Relaxed surfaces of W2Mo3 (I4/mmm)

Miller indices refer to the conventional cell with roughly a = 3.2 Å, c = 15.8 Å. A slab's termination, or an adsorbate's site, needn't be the most stable one. Unless it was free, the lattice is the bulk crystal's, which may come from another functional.

A (105) slab (12 Mo and 8 W atoms), relaxed in r2SCAN:
20
Lattice="3.1583 0 0 -1.5792 11.1631 0 0 0 21.4418" pbc="T T F"
Mo 1.579 2.223 7.427
Mo 1.579 6.674 7.435
Mo 0 8.937 7.433
W 0 4.464 7.473
W 1.579 11.152 7.473
W 0 2.225 9.593
Mo 1.579 4.457 9.604
Mo 0 6.693 9.59
W 1.579 8.917 9.585
Mo 0 11.158 9.61
Mo 0 4.459 11.837
W 1.579 6.691 11.848
Mo 0 8.921 11.831
Mo 1.579 2.223 11.852
W 1.579 11.162 11.857
Mo 0.001 2.242 14.007
W 1.579 4.452 13.969
Mo 0 6.693 14.015
W 1.579 8.927 13.969
Mo 0 11.142 14.009

A (105) slab with N added as an adsorbate (24 Mo, 1 N and 16 W atoms), relaxed in r2SCAN with the first 20 atoms held:
41
Lattice="6.3167 0 0 -1.5792 11.1631 0 0 0 21.4418" pbc="T T F"
Mo 1.579 2.223 6.177
Mo 4.737 2.223 6.177
W 0 4.464 6.223
W 3.158 4.464 6.223
Mo 1.579 6.674 6.185
Mo 4.737 6.674 6.185
Mo 0 8.937 6.183
Mo 3.159 8.937 6.183
W 1.579 11.152 6.223
W 4.737 11.152 6.223
W 0 2.225 8.343
W 3.158 2.225 8.343
Mo 0 6.693 8.34
Mo 3.158 6.693 8.34
W 1.579 8.917 8.335
W 4.738 8.917 8.335
Mo 1.579 4.457 8.354
Mo 4.738 4.457 8.354
Mo 0 11.158 8.36
Mo 3.158 11.158 8.36
Mo 3.159 4.459 10.528
W 6.314 0.003 10.602
Mo 1.578 2.232 10.617
Mo 4.736 2.235 10.615
Mo 0 4.458 10.57
W 1.58 6.683 10.61
W 4.738 6.685 10.611
Mo 0.003 8.921 10.576
Mo 3.157 8.926 10.572
W 1.581 11.158 10.598
Mo 3.155 2.227 12.716
Mo 3.161 6.703 12.747
W 1.563 8.935 12.716
W 4.75 8.939 12.71
Mo -0.001 2.201 12.787
W 1.606 4.464 12.777
W 4.712 4.468 12.778
Mo 0.003 6.742 12.794
Mo -0.01 11.14 12.757
Mo 3.172 11.134 12.763
N 0.001 4.338 13.855

A (105) slab with N added as an adsorbate (24 Mo, 1 N and 16 W atoms), relaxed in r2SCAN with the first 20 atoms held:
41
Lattice="6.3167 0 0 -1.5792 11.1631 0 0 0 21.4418" pbc="T T F"
Mo 1.579 2.223 6.177
Mo 4.737 2.223 6.177
W 0 4.464 6.223
W 3.158 4.464 6.223
Mo 1.579 6.674 6.185
Mo 4.737 6.674 6.185
Mo 0 8.937 6.183
Mo 3.159 8.937 6.183
W 1.579 11.152 6.223
W 4.737 11.152 6.223
W 0 2.225 8.343
W 3.158 2.225 8.343
Mo 0 6.693 8.34
Mo 3.158 6.693 8.34
W 1.579 8.917 8.335
W 4.738 8.917 8.335
Mo 1.579 4.457 8.354
Mo 4.738 4.457 8.354
Mo 0 11.158 8.36
Mo 3.158 11.158 8.36
W 3.161 0.002 10.618
W 6.313 0.003 10.616
Mo 1.579 2.219 10.599
Mo 4.738 2.211 10.556
Mo 3.158 4.447 10.596
Mo 0.001 4.453 10.598
W 1.58 6.692 10.592
W 4.737 6.694 10.586
Mo -0.003 8.921 10.567
Mo 3.159 8.922 10.567
W 4.737 4.469 12.674
W 1.579 8.921 12.708
W 4.738 8.923 12.714
Mo -0.003 2.234 12.799
Mo 3.159 2.231 12.799
W 1.581 4.548 12.79
Mo 0 6.715 12.764
Mo 3.157 6.713 12.77
Mo -0.003 11.031 12.785
Mo 3.156 11.148 12.769
N 1.579 2.779 13.832

A (105) slab with O added as an adsorbate (24 Mo, 1 O and 16 W atoms), relaxed in r2SCAN with the first 20 atoms held:
41
Lattice="6.3167 0 0 -1.5792 11.1631 0 0 0 21.4418" pbc="T T F"
Mo 1.579 2.223 6.177
Mo 4.737 2.223 6.177
W 0 4.464 6.223
W 3.158 4.464 6.223
Mo 1.579 6.674 6.185
Mo 4.737 6.674 6.185
Mo 0 8.937 6.183
Mo 3.159 8.937 6.183
W 1.579 11.152 6.223
W 4.737 11.152 6.223
W 0 2.225 8.343
W 3.158 2.225 8.343
Mo 0 6.693 8.34
Mo 3.158 6.693 8.34
W 1.579 8.917 8.335
W 4.738 8.917 8.335
Mo 1.579 4.457 8.354
Mo 4.738 4.457 8.354
Mo 0 11.158 8.36
Mo 3.158 11.158 8.36
Mo 1.578 2.234 10.611
Mo 4.736 2.238 10.609
Mo 0 4.462 10.596
Mo 3.157 4.468 10.561
W 1.584 6.687 10.606
W 4.735 6.688 10.608
Mo 0.003 8.927 10.569
Mo 3.158 8.926 10.573
W 1.579 11.161 10.592
W 4.737 11.159 10.587
Mo 3.157 2.246 12.704
W 1.583 8.948 12.713
W 4.732 8.956 12.712
Mo -0.003 2.168 12.76
W 1.596 4.472 12.795
W 4.722 4.471 12.794
Mo 3.161 6.671 12.76
Mo 0.003 6.814 12.751
Mo -0.005 11.147 12.75
Mo 3.164 11.147 12.753
O 0.001 3.956 13.922

A (105) slab with O added as an adsorbate (24 Mo, 1 O and 16 W atoms), relaxed in r2SCAN with the first 20 atoms held:
41
Lattice="6.3167 0 0 -1.5792 11.1631 0 0 0 21.4418" pbc="T T F"
Mo 1.579 2.223 6.177
Mo 4.737 2.223 6.177
W 0 4.464 6.223
W 3.158 4.464 6.223
Mo 1.579 6.674 6.185
Mo 4.737 6.674 6.185
Mo 0 8.937 6.183
Mo 3.159 8.937 6.183
W 1.579 11.152 6.223
W 4.737 11.152 6.223
W 0 2.225 8.343
W 3.158 2.225 8.343
Mo 0 6.693 8.34
Mo 3.158 6.693 8.34
W 1.579 8.917 8.335
W 4.738 8.917 8.335
Mo 1.579 4.457 8.354
Mo 4.738 4.457 8.354
Mo 0 11.158 8.36
Mo 3.158 11.158 8.36
Mo 1.579 2.216 10.612
Mo 4.738 2.204 10.577
Mo 0.003 4.449 10.596
Mo 3.157 4.443 10.595
W 1.58 6.696 10.582
W 4.738 6.69 10.585
Mo -0.003 8.918 10.567
Mo 3.159 8.92 10.572
W 1.581 11.161 10.614
W 4.734 11.161 10.612
W 4.738 4.462 12.676
W 1.589 8.905 12.712
W 4.726 8.915 12.712
Mo 4.735 0.013 12.761
Mo -0.026 2.217 12.809
Mo 3.182 2.215 12.807
W 1.582 4.523 12.755
Mo 0.002 6.697 12.756
Mo 3.158 6.688 12.76
Mo -0.002 11.02 12.761
O 1.578 2.864 13.915

A (105) slab with O added as an adsorbate (24 Mo, 1 O and 16 W atoms), relaxed in r2SCAN with the first 20 atoms held:
41
Lattice="6.3167 0 0 -1.5792 11.1631 0 0 0 21.4418" pbc="T T F"
Mo 1.579 2.223 6.177
Mo 4.737 2.223 6.177
W 0 4.464 6.223
W 3.158 4.464 6.223
Mo 1.579 6.674 6.185
Mo 4.737 6.674 6.185
Mo 0 8.937 6.183
Mo 3.159 8.937 6.183
W 1.579 11.152 6.223
W 4.737 11.152 6.223
W 0 2.225 8.343
W 3.158 2.225 8.343
Mo 0 6.693 8.34
Mo 3.158 6.693 8.34
W 1.579 8.917 8.335
W 4.738 8.917 8.335
Mo 1.579 4.457 8.354
Mo 4.738 4.457 8.354
Mo 0 11.158 8.36
Mo 3.158 11.158 8.36
W 3.161 0.008 10.618
W 6.313 0.013 10.615
Mo 1.579 2.23 10.613
Mo 4.736 2.245 10.585
Mo -0.007 4.46 10.589
Mo 3.168 4.459 10.587
W 1.582 6.699 10.583
W 4.736 6.694 10.597
Mo -0.002 8.911 10.558
Mo 3.158 8.919 10.563
W 4.739 4.435 12.719
W 1.581 4.58 12.679
W 1.575 8.918 12.702
W 4.737 8.931 12.708
Mo 3.159 11.137 12.719
Mo 0.012 2.266 12.828
Mo 3.145 2.268 12.828
Mo -0.012 6.721 12.774
Mo 3.167 6.715 12.776
Mo -0.001 11.068 12.776
O 1.58 1.579 13.942

A (110) slab (12 Mo and 8 W atoms), relaxed in r2SCAN:
20
Lattice="4.4666 0 0 -2.2333 7.8912 0 0 0 21.4398" pbc="T T F"
Mo 0 0 7.428
Mo 0 3.156 7.436
Mo 2.233 4.735 7.436
W 2.233 1.573 7.471
W 0 6.318 7.471
Mo 2.233 0 9.604
W 0 1.579 9.593
Mo 2.233 3.161 9.598
Mo 0 4.73 9.598
W 2.233 6.312 9.593
Mo 0 0 11.836
W 2.233 1.579 11.847
Mo 0 3.161 11.842
Mo 2.233 4.73 11.842
W 0 6.312 11.847
Mo 2.233 0 14.012
W 0 1.573 13.969
Mo 2.233 3.156 14.004
Mo 0 4.735 14.004
W 2.233 6.318 13.969

A (110) slab with N added as an adsorbate (24 Mo, 1 N and 16 W atoms), relaxed in r2SCAN with the first 20 atoms held:
41
Lattice="2.2333 7.8912 0 -8.9331 0 0 0 0 21.4398" pbc="T T F"
Mo -4.467 0 6.178
Mo 0 0 6.178
W -6.7 1.573 6.221
W -2.233 1.573 6.221
Mo -4.467 3.156 6.186
Mo 0 3.156 6.186
Mo -6.7 4.735 6.186
Mo -2.233 4.735 6.186
W -4.467 6.318 6.221
W 0 6.318 6.221
W -4.467 1.579 8.343
W 0 1.579 8.343
Mo -6.7 3.161 8.348
Mo -2.233 3.161 8.348
Mo -4.467 4.73 8.348
Mo 0 4.73 8.348
W -6.7 6.312 8.343
W -2.233 6.312 8.343
Mo -6.7 0 8.354
Mo -2.233 0 8.354
Mo -4.467 0 10.579
Mo 0 0 10.594
W -6.69 1.579 10.611
W -2.243 1.573 10.616
Mo -4.469 3.193 10.567
Mo 0.003 3.16 10.593
Mo -6.703 4.731 10.593
Mo -2.231 4.698 10.567
W -4.457 6.318 10.616
W -0.01 6.312 10.611
W 0.011 1.551 12.73
Mo -2.225 3.161 12.739
Mo -4.475 4.73 12.739
W -6.711 6.34 12.73
Mo -2.196 0.018 12.817
W -4.476 1.6 12.78
Mo -6.709 3.138 12.753
Mo 0.009 4.753 12.753
W -2.224 6.291 12.78
Mo -4.504 7.874 12.817
N -4.467 0 13.864

A (110) slab with N added as an adsorbate (24 Mo, 1 N and 16 W atoms), relaxed in r2SCAN with the first 20 atoms held:
41
Lattice="2.2333 7.8912 0 -8.9331 0 0 0 0 21.4398" pbc="T T F"
Mo -4.467 0 6.178
Mo 0 0 6.178
W -6.7 1.573 6.221
W -2.233 1.573 6.221
Mo -4.467 3.156 6.186
Mo 0 3.156 6.186
Mo -6.7 4.735 6.186
Mo -2.233 4.735 6.186
W -4.467 6.318 6.221
W 0 6.318 6.221
W -4.467 1.579 8.343
W 0 1.579 8.343
Mo -6.7 3.161 8.348
Mo -2.233 3.161 8.348
Mo -4.467 4.73 8.348
Mo 0 4.73 8.348
W -6.7 6.312 8.343
W -2.233 6.312 8.343
Mo -6.7 0 8.354
Mo -2.233 0 8.354
Mo -0.001 0.001 10.587
W -6.692 1.584 10.615
W -2.244 1.579 10.611
Mo -4.467 3.161 10.585
Mo -0.003 3.162 10.6
Mo -6.693 4.732 10.607
Mo -2.24 4.724 10.609
W -4.471 6.338 10.569
W 0.002 6.313 10.597
Mo -2.236 7.862 10.564
W -0.01 1.593 12.734
W -6.697 6.297 12.718
W -2.244 6.318 12.696
Mo -2.225 0.006 12.756
W -4.458 1.556 12.791
Mo -6.765 3.135 12.799
Mo -2.188 3.176 12.824
Mo -4.47 4.746 12.818
Mo 0.009 4.724 12.766
Mo -4.485 7.875 12.757
N -4.185 3.113 13.872

A (110) slab with O added as an adsorbate (24 Mo, 1 O and 16 W atoms), relaxed in r2SCAN with the first 20 atoms held:
41
Lattice="2.2333 7.8912 0 -8.9331 0 0 0 0 21.4398" pbc="T T F"
Mo -4.467 0 6.178
Mo 0 0 6.178
W -6.7 1.573 6.221
W -2.233 1.573 6.221
Mo -4.467 3.156 6.186
Mo 0 3.156 6.186
Mo -6.7 4.735 6.186
Mo -2.233 4.735 6.186
W -4.467 6.318 6.221
W 0 6.318 6.221
W -4.467 1.579 8.343
W 0 1.579 8.343
Mo -6.7 3.161 8.348
Mo -2.233 3.161 8.348
Mo -4.467 4.73 8.348
Mo 0 4.73 8.348
W -6.7 6.312 8.343
W -2.233 6.312 8.343
Mo -6.7 0 8.354
Mo -2.233 0 8.354
W -6.691 1.583 10.606
W -2.24 1.575 10.604
Mo -4.461 3.163 10.609
Mo -0.006 3.161 10.578
Mo -6.693 4.732 10.6
Mo -2.238 4.734 10.606
W -4.455 6.322 10.583
W 0.004 6.313 10.598
Mo -6.695 7.887 10.584
Mo -2.222 7.885 10.578
W 0.014 1.567 12.724
Mo -2.113 3.168 12.75
W -6.69 6.309 12.704
W -2.242 6.328 12.717
Mo -4.461 7.867 12.741
Mo -2.242 0.011 12.768
W -4.442 1.585 12.799
Mo -6.768 3.143 12.782
Mo -4.464 4.743 12.832
Mo 0.022 4.744 12.766
O -5.04 3.09 13.945

A (110) slab with O added as an adsorbate (24 Mo, 1 O and 16 W atoms), relaxed in r2SCAN with the first 20 atoms held:
41
Lattice="2.2333 7.8912 0 -8.9331 0 0 0 0 21.4398" pbc="T T F"
Mo -4.467 0 6.178
Mo 0 0 6.178
W -6.7 1.573 6.221
W -2.233 1.573 6.221
Mo -4.467 3.156 6.186
Mo 0 3.156 6.186
Mo -6.7 4.735 6.186
Mo -2.233 4.735 6.186
W -4.467 6.318 6.221
W 0 6.318 6.221
W -4.467 1.579 8.343
W 0 1.579 8.343
Mo -6.7 3.161 8.348
Mo -2.233 3.161 8.348
Mo -4.467 4.73 8.348
Mo 0 4.73 8.348
W -6.7 6.312 8.343
W -2.233 6.312 8.343
Mo -6.7 0 8.354
Mo -2.233 0 8.354
Mo -8.924 0.003 10.602
W -6.703 1.587 10.611
W -2.22 1.579 10.603
Mo -4.461 3.162 10.594
Mo 0.013 3.174 10.583
Mo -6.688 4.723 10.586
Mo -2.227 4.726 10.594
W -4.471 6.307 10.607
W 0.013 6.315 10.607
Mo -2.235 7.89 10.581
W -4.438 1.575 12.724
Mo -2.22 3.15 12.74
Mo 0.015 4.714 12.736
W -2.217 6.312 12.721
Mo -6.583 0.014 12.771
W 0.014 1.584 12.794
Mo -6.697 3.163 12.76
Mo -4.477 4.759 12.764
W -6.672 6.313 12.795
Mo -0.053 7.879 12.787
O -0.495 0.001 13.938

A (110) slab with O added as an adsorbate (24 Mo, 1 O and 16 W atoms), relaxed in r2SCAN with the first 20 atoms held:
41
Lattice="2.2333 7.8912 0 -8.9331 0 0 0 0 21.4398" pbc="T T F"
Mo -4.467 0 6.178
Mo 0 0 6.178
W -6.7 1.573 6.221
W -2.233 1.573 6.221
Mo -4.467 3.156 6.186
Mo 0 3.156 6.186
Mo -6.7 4.735 6.186
Mo -2.233 4.735 6.186
W -4.467 6.318 6.221
W 0 6.318 6.221
W -4.467 1.579 8.343
W 0 1.579 8.343
Mo -6.7 3.161 8.348
Mo -2.233 3.161 8.348
Mo -4.467 4.73 8.348
Mo 0 4.73 8.348
W -6.7 6.312 8.343
W -2.233 6.312 8.343
Mo -6.7 0 8.354
Mo -2.233 0 8.354
Mo -4.462 0.001 10.603
W -6.702 1.575 10.579
W -2.23 1.584 10.612
Mo -4.461 3.162 10.61
Mo -0.004 3.168 10.598
Mo -6.698 4.728 10.591
Mo -2.213 4.74 10.586
W -4.461 6.303 10.599
W 0.016 6.312 10.587
Mo 2.23 7.888 10.589
W 0.111 1.582 12.701
Mo -4.474 4.749 12.744
W -6.716 6.334 12.717
W -2.226 6.281 12.699
Mo -2.21 0.02 12.829
W -4.544 1.575 12.762
Mo -2.199 3.139 12.824
Mo -6.682 3.168 12.768
Mo 0.001 4.756 12.752
Mo -4.451 7.881 12.772
O -2.956 1.596 13.962
